Relaxed crystal structures

GdB4 (P4/mbm), relaxed in r2SCAN:
{"group": "P4/mbm", "cell": {"a": 7.136, "c": 4.045}, "sites": [["Gd", "4g", 0.1825, 0.6825, 0], ["B", "4e", 0, 0, 0.2035], ["B", "4h", 0.4124, 0.9124, 0.5], ["B", "8j", 0.0386, 0.1753, 0.5]]}

Gd2CdPb2 (P4/mbm), relaxed in r2SCAN:
{"group": "P4/mbm", "cell": {"a": 7.858, "c": 4.571}, "sites": [["Gd", "4h", 0.1736, 0.6736, 0.5], ["Pb", "4g", 0.3657, 0.8657, 0], ["Cd", "2a", 0, 0, 0]]}

Gd2MgPd2 (P4/mbm), relaxed in r2SCAN:
{"group": "P4/mbm", "cell": {"a": 7.701, "c": 3.829}, "sites": [["Gd", "4h", 0.1699, 0.6699, 0.5], ["Pd", "4g", 0.3688, 0.8688, 0], ["Mg", "2a", 0, 0, 0]]}
